Relaxed structures: F-43m AlAs(110) on Pnma CsPbBr3(010)

6 cells of AlAs(110) on 2 of CsPbBr3(010), with [1-10] along [001]; the film is strained by −0.8% and −0.9% in the plane and +0.6% along its normal. The learned potential PET-MAD placed the film on the substrate, for up to three pairs of terminations. DFT then relaxed up to 6 Å on each side of the interface, with the rest of the substrate held and the rest of the film rigid, and the same atoms of each slab alone.

The interface (54 Al, 54 As, 48 Br, 16 Cs and 16 Pb atoms), relaxed in r2SCAN+rVV10:
188
Lattice="7.9385 0 0 0 16.858 0 0 0 53.76" pbc="T T F"
Br 0.334 0.029 6.994
Br 3.622 4.257 6.999
Br 0.334 8.458 6.994
Br 3.622 12.686 6.999
Cs 7.91 3.66 7.281
Cs 4.011 7.874 7.281
Cs 7.91 12.089 7.281
Cs 4.011 16.303 7.281
Br 5.485 1.664 9.6
Br 6.424 5.88 9.603
Br 5.485 10.093 9.6
Br 6.424 14.309 9.603
Pb 3.96 4.213 9.921
Pb 0.011 8.424 9.917
Pb 3.96 12.642 9.921
Pb 0.011 16.853 9.917
Br 1.503 2.573 10.391
Br 2.468 6.785 10.39
Br 1.503 11.002 10.391
Br 2.468 15.214 10.39
Cs 3.791 0.582 12.953
Br 4.482 4.184 12.953
Cs 0.179 4.796 12.953
Br 7.426 8.398 12.953
Cs 3.791 9.011 12.953
Br 4.482 12.613 12.953
Cs 0.179 13.225 12.953
Br 7.426 16.827 12.953
Br 1.507 2.561 15.484
Br 2.463 6.776 15.484
Br 1.507 10.99 15.484
Br 2.463 15.204 15.484
Pb 0 0 15.892
Pb 3.969 4.215 15.892
Pb 0 8.429 15.892
Pb 3.969 12.643 15.892
Br 5.476 1.653 16.3
Br 6.432 5.868 16.3
Br 5.476 10.083 16.3
Br 6.432 14.297 16.3
Br 0.513 0.031 18.831
Cs 7.76 3.633 18.831
Br 3.457 4.245 18.831
Cs 4.148 7.847 18.831
Br 0.513 8.46 18.831
Cs 7.76 12.062 18.831
Br 3.457 12.674 18.831
Cs 4.148 16.276 18.831
Br 5.476 1.653 21.362
Br 6.432 5.868 21.362
Br 5.476 10.083 21.362
Br 6.432 14.297 21.362
Pb 0 0 21.77
Pb 3.969 4.215 21.77
Pb 0 8.429 21.77
Pb 3.969 12.643 21.77
Br 1.507 2.561 22.179
Br 2.463 6.776 22.179
Br 1.507 10.99 22.179
Br 2.463 15.204 22.179
Cs 0.179 13.404 24.485
Br 7.536 0.365 24.742
Cs 3.737 0.55 24.739
Br 4.28 4.219 24.737
Cs 0.046 4.313 24.818
Br 7.902 7.876 24.813
Br 4.607 13.822 24.777
Cs 4.215 8.047 24.854
Br 2.203 10.894 25.977
Br 5.995 10.767 26.186
Br 2.045 15.088 27.116
Pb 4.049 12.61 27.296
Pb 0.264 9.408 27.618
Pb 7.442 16.113 27.885
Pb 4.365 4.373 28.098
Br 2.438 2.187 28.339
Br 6.166 7.318 28.308
Br 2.568 7.508 28.333
Br 6.472 2.366 28.514
Br 6.859 13.351 28.507
As 4.509 10.757 30.16
As 4.539 16.376 30.196
As 0.5 5.045 30.256
As 0.527 10.774 30.338
Al 2.606 0.955 30.48
As 0.48 16.613 30.458
Al 2.349 6.528 30.579
Al 6.533 6.459 30.58
Al 6.466 12.135 30.63
Al 6.354 1.045 30.683
As 4.422 5.251 30.679
Al 2.559 11.93 30.894
Al 4.481 9.53 32.331
Al 4.504 15.204 32.336
As 2.457 2.42 32.448
Al 0.52 3.935 32.394
As 2.495 8.106 32.434
As 6.457 8.091 32.406
Al 0.507 9.493 32.434
As 2.506 13.759 32.448
Al 0.474 15.12 32.4
As 6.44 13.71 32.463
As 6.46 2.526 32.564
Al 4.422 3.814 32.599
As 4.469 10.874 34.42
As 4.468 16.492 34.445
Al 6.456 1.049 34.495
Al 2.481 1.053 34.47
As 0.508 5.279 34.46
As 4.462 5.311 34.514
Al 2.476 6.716 34.463
Al 6.465 6.708 34.453
As 0.502 10.902 34.452
Al 2.496 12.322 34.473
Al 6.445 12.311 34.476
As 0.501 16.485 34.452
As 2.485 2.47 36.48
As 6.454 2.47 36.48
Al 0.499 3.887 36.48
Al 4.469 3.887 36.48
As 2.485 8.089 36.48
As 6.454 8.089 36.48
Al 0.499 9.507 36.48
Al 4.469 9.507 36.48
As 2.485 13.709 36.48
As 6.454 13.709 36.48
Al 0.499 15.126 36.48
Al 4.469 15.126 36.48
Al 2.484 1.078 38.496
Al 6.453 1.078 38.496
As 0.501 5.28 38.496
As 4.47 5.28 38.496
Al 2.484 6.697 38.496
Al 6.453 6.697 38.496
As 0.501 10.899 38.496
As 4.47 10.899 38.496
Al 2.484 12.316 38.496
Al 6.453 12.316 38.496
As 0.501 16.518 38.496
As 4.47 16.518 38.496
As 2.485 2.47 40.511
As 6.454 2.47 40.511
Al 0.499 3.887 40.511
Al 4.469 3.887 40.511
As 2.485 8.089 40.511
As 6.454 8.089 40.511
Al 0.499 9.507 40.511
Al 4.469 9.507 40.511
As 2.485 13.709 40.511
As 6.454 13.709 40.511
Al 0.499 15.126 40.511
Al 4.469 15.126 40.511
Al 2.486 1.058 42.501
Al 6.456 1.058 42.501
As 0.502 5.249 42.547
As 4.472 5.249 42.547
Al 2.486 6.677 42.501
Al 6.456 6.677 42.501
As 0.502 10.868 42.547
As 4.472 10.868 42.547
Al 2.486 12.296 42.501
Al 6.456 12.296 42.501
As 0.502 16.487 42.547
As 4.472 16.487 42.547
As 2.49 2.475 44.51
As 6.459 2.475 44.51
As 2.49 8.094 44.51
As 6.459 8.094 44.51
As 2.49 13.714 44.51
As 6.459 13.714 44.51
Al 0.506 3.899 44.637
Al 4.475 3.899 44.637
Al 0.506 9.518 44.637
Al 4.475 9.518 44.637
Al 0.506 15.137 44.637
Al 4.475 15.137 44.637
Al 2.484 0.638 46.079
Al 6.453 0.638 46.079
Al 2.484 6.258 46.079
Al 6.453 6.258 46.079
Al 2.484 11.877 46.079
Al 6.453 11.877 46.079
As 0.501 5.1 46.777
As 4.47 5.1 46.777
As 0.501 10.719 46.777
As 4.47 10.719 46.777
As 0.501 16.339 46.777
As 4.47 16.339 46.777

The strained slab of F-43m AlAs(110) alone (54 Al and 54 As atoms), relaxed in r2SCAN+rVV10:
108
Lattice="7.9385 0 0 0 16.858 0 0 0 30.24" pbc="T T F"
As 0.5 5.103 6.827
As 4.47 5.104 6.827
As 0.499 10.723 6.827
As 4.469 10.723 6.827
As 0.499 16.342 6.827
As 4.468 16.342 6.827
Al 2.484 0.655 7.516
Al 6.453 0.655 7.517
Al 2.485 6.274 7.516
Al 6.455 6.275 7.517
Al 2.484 11.893 7.516
Al 6.453 11.893 7.517
Al 0.5 3.908 8.977
Al 4.47 3.908 8.978
Al 0.501 9.528 8.978
Al 4.47 9.527 8.978
Al 0.5 15.147 8.978
Al 4.469 15.147 8.978
As 2.485 2.481 9.093
As 6.454 2.481 9.093
As 2.485 8.1 9.093
As 6.455 8.101 9.094
As 2.485 13.72 9.093
As 6.454 13.72 9.093
Al 2.486 1.068 11.109
Al 6.455 1.067 11.109
As 0.501 5.255 11.063
As 4.47 5.256 11.063
Al 2.485 6.687 11.109
Al 6.455 6.687 11.109
As 0.501 10.875 11.063
As 4.47 10.875 11.063
Al 2.485 12.306 11.109
Al 6.455 12.306 11.109
As 0.501 16.494 11.063
As 4.47 16.494 11.063
As 2.486 2.473 13.102
As 6.455 2.473 13.102
Al 0.5 3.89 13.102
Al 4.469 3.89 13.102
As 2.486 8.092 13.102
As 6.455 8.092 13.102
Al 0.5 9.509 13.102
Al 4.469 9.509 13.102
As 2.486 13.711 13.102
As 6.455 13.711 13.102
Al 0.5 15.129 13.102
Al 4.469 15.129 13.102
Al 2.484 1.08 15.118
Al 6.454 1.08 15.118
As 0.501 5.282 15.118
As 4.47 5.282 15.118
Al 2.484 6.7 15.118
Al 6.454 6.7 15.118
As 0.501 10.902 15.118
As 4.47 10.902 15.118
Al 2.484 12.319 15.118
Al 6.454 12.319 15.118
As 0.501 16.521 15.118
As 4.47 16.521 15.118
As 2.486 2.473 17.134
As 6.455 2.473 17.134
Al 0.5 3.89 17.134
Al 4.469 3.89 17.134
As 2.486 8.092 17.134
As 6.455 8.092 17.134
Al 0.5 9.509 17.134
Al 4.469 9.509 17.134
As 2.486 13.711 17.134
As 6.455 13.711 17.134
Al 0.5 15.129 17.134
Al 4.469 15.129 17.134
Al 2.487 1.06 19.124
Al 6.456 1.06 19.124
Al 2.487 6.68 19.124
Al 6.456 6.68 19.124
Al 2.487 12.299 19.124
Al 6.456 12.299 19.124
As 0.503 5.251 19.17
As 4.472 5.251 19.17
As 0.503 10.871 19.17
As 4.472 10.871 19.17
As 0.503 16.49 19.17
As 4.472 16.49 19.17
As 2.49 2.478 21.133
As 6.459 2.478 21.133
As 2.49 8.097 21.133
As 6.459 8.097 21.133
As 2.49 13.716 21.133
As 6.459 13.716 21.133
Al 0.506 3.901 21.259
Al 4.476 3.901 21.259
Al 0.506 9.521 21.259
Al 4.476 9.521 21.259
Al 0.506 15.14 21.259
Al 4.476 15.14 21.259
Al 2.484 0.641 22.701
Al 6.454 0.641 22.701
Al 2.484 6.261 22.701
Al 6.454 6.261 22.701
Al 2.484 11.88 22.701
Al 6.454 11.88 22.701
As 0.501 5.103 23.399
As 4.47 5.103 23.399
As 0.501 10.722 23.399
As 4.47 10.722 23.399
As 0.501 16.341 23.399
As 4.47 16.341 23.399

The interface (54 Al, 54 As, 48 Br, 16 Cs and 16 Pb atoms), relaxed in r2SCAN+rVV10:
188
Lattice="7.9385 0 0 0 16.858 0 0 0 53.76" pbc="T T F"
Br 1.505 2.503 6.904
Br 2.477 6.724 6.904
Br 1.505 10.932 6.904
Br 2.477 15.153 6.904
Pb 3.928 4.142 7.126
Pb 0.044 8.354 7.126
Pb 3.928 12.571 7.126
Pb 0.044 16.783 7.126
Br 5.606 1.722 7.685
Br 6.309 5.936 7.691
Br 5.606 10.151 7.685
Br 6.309 14.365 7.691
Br 0.515 0.004 9.952
Cs 7.768 3.653 10.003
Br 3.457 4.221 9.956
Cs 4.153 7.87 10.001
Br 0.515 8.433 9.952
Cs 7.768 12.082 10.003
Br 3.457 12.65 9.956
Cs 4.153 16.299 10.001
Br 5.476 1.653 12.549
Br 6.432 5.868 12.549
Br 5.476 10.083 12.549
Br 6.432 14.297 12.549
Pb 0 0 12.957
Pb 3.969 4.215 12.957
Pb 0 8.429 12.957
Pb 3.969 12.643 12.957
Br 1.507 2.561 13.365
Br 2.463 6.776 13.365
Br 1.507 10.99 13.365
Br 2.463 15.204 13.365
Cs 3.791 0.582 15.896
Br 4.482 4.184 15.896
Cs 0.179 4.796 15.896
Br 7.426 8.398 15.896
Cs 3.791 9.011 15.896
Br 4.482 12.613 15.896
Cs 0.179 13.225 15.896
Br 7.426 16.827 15.896
Br 1.507 2.561 18.427
Br 2.463 6.776 18.427
Br 1.507 10.99 18.427
Br 2.463 15.204 18.427
Pb 0 0 18.835
Pb 3.969 4.215 18.835
Pb 0 8.429 18.835
Pb 3.969 12.643 18.835
Br 5.476 1.653 19.244
Br 6.432 5.868 19.244
Br 5.476 10.083 19.244
Br 6.432 14.297 19.244
Br 0.513 0.031 21.775
Cs 7.76 3.633 21.775
Br 3.457 4.245 21.775
Cs 4.148 7.847 21.775
Br 0.513 8.46 21.775
Cs 7.76 12.062 21.775
Br 3.457 12.674 21.775
Cs 4.148 16.276 21.775
Br 6.333 14.371 24.11
Br 5.376 1.687 24.351
Br 6.42 5.789 24.414
Br 5.64 10.091 24.522
Pb 3.861 4.166 24.741
Pb 0.073 8.327 24.728
Pb 3.983 12.707 24.698
Br 2.283 15.067 24.652
Pb 7.871 16.841 24.796
Br 1.665 10.772 24.89
Br 1.413 2.638 25.1
Br 2.545 6.806 25.401
Cs 7.827 12.819 27.158
Cs 3.872 0.017 27.342
Br 4.098 13.24 27.508
Br 7.642 16.329 27.526
Cs 0.031 4.587 27.83
Cs 3.794 9.566 27.813
Br 7.849 9.163 28.311
Br 3.944 3.635 28.393
As 1.945 1.035 30.326
As 5.857 1.026 30.348
As 5.908 6.638 30.296
As 1.92 6.655 30.301
As 1.918 12.251 30.339
As 5.932 12.232 30.368
Al 3.908 2.478 30.594
Al 7.875 8.057 30.553
Al 3.929 13.434 30.938
Al 7.869 2.109 31.011
Al 3.921 7.705 31.055
Al 7.89 13.424 31.085
Al 1.93 5.432 32.434
Al 5.891 5.426 32.435
Al 1.95 16.693 32.448
As 3.908 4.006 32.502
As 7.881 4 32.52
As 3.919 9.61 32.544
As 7.889 9.561 32.496
Al 1.903 11.008 32.472
Al 5.938 11.005 32.496
As 3.912 15.235 32.54
Al 5.874 16.689 32.463
As 7.884 15.279 32.589
As 1.937 1.167 34.529
As 5.891 1.169 34.535
Al 3.912 2.61 34.524
As 1.926 6.77 34.52
As 5.902 6.772 34.518
Al 7.885 8.197 34.54
As 1.929 12.39 34.523
As 5.898 12.397 34.533
Al 7.884 2.591 34.554
Al 3.913 8.191 34.571
Al 3.911 13.822 34.56
Al 7.885 13.824 34.573
As 3.914 3.985 36.557
As 7.883 3.985 36.557
Al 1.928 5.402 36.557
Al 5.897 5.402 36.557
As 3.914 9.604 36.557
As 7.883 9.604 36.557
Al 1.928 11.021 36.557
Al 5.897 11.021 36.557
As 3.914 15.223 36.557
As 7.883 15.223 36.557
Al 1.928 16.641 36.557
Al 5.897 16.641 36.557
As 1.929 1.175 38.572
As 5.899 1.175 38.572
Al 3.913 2.592 38.572
Al 7.882 2.592 38.572
As 1.929 6.794 38.572
As 5.899 6.794 38.572
Al 3.913 8.212 38.572
Al 7.882 8.212 38.572
As 1.929 12.414 38.572
As 5.899 12.414 38.572
Al 3.913 13.831 38.572
Al 7.882 13.831 38.572
As 3.914 3.985 40.588
As 7.883 3.985 40.588
Al 1.928 5.402 40.588
Al 5.897 5.402 40.588
As 3.914 9.604 40.588
As 7.883 9.604 40.588
Al 1.928 11.021 40.588
Al 5.897 11.021 40.588
As 3.914 15.223 40.588
As 7.883 15.223 40.588
Al 1.928 16.641 40.588
Al 5.897 16.641 40.588
As 1.931 1.144 42.624
As 5.901 1.144 42.624
Al 3.915 2.572 42.578
Al 7.885 2.572 42.578
As 1.931 6.763 42.624
As 5.901 6.763 42.624
Al 3.915 8.192 42.578
Al 7.885 8.192 42.578
As 1.931 12.383 42.624
As 5.901 12.383 42.624
Al 3.915 13.811 42.578
Al 7.885 13.811 42.578
As 3.919 3.99 44.587
As 7.888 3.99 44.587
As 3.919 9.609 44.587
As 7.888 9.609 44.587
As 3.919 15.229 44.587
As 7.888 15.229 44.587
Al 1.935 5.413 44.713
Al 5.904 5.413 44.713
Al 1.935 11.033 44.713
Al 5.904 11.033 44.713
Al 1.935 16.652 44.713
Al 5.904 16.652 44.713
Al 3.913 2.153 46.156
Al 7.882 2.153 46.156
Al 3.913 7.772 46.156
Al 7.882 7.772 46.156
Al 3.913 13.392 46.156
Al 7.882 13.392 46.156
As 1.93 0.996 46.853
As 5.899 0.996 46.853
As 1.93 6.615 46.853
As 5.899 6.615 46.853
As 1.93 12.234 46.853
As 5.899 12.234 46.853
